Relaxed crystal structures

NbAs (P-6m2), relaxed in r2SCAN:
{"group": "P-6m2", "cell": {"a": 3.427, "c": 3.461}, "sites": [["Nb", "1a", 0, 0, 0], ["As", "1d", "1/3", "2/3", 0.5]]}
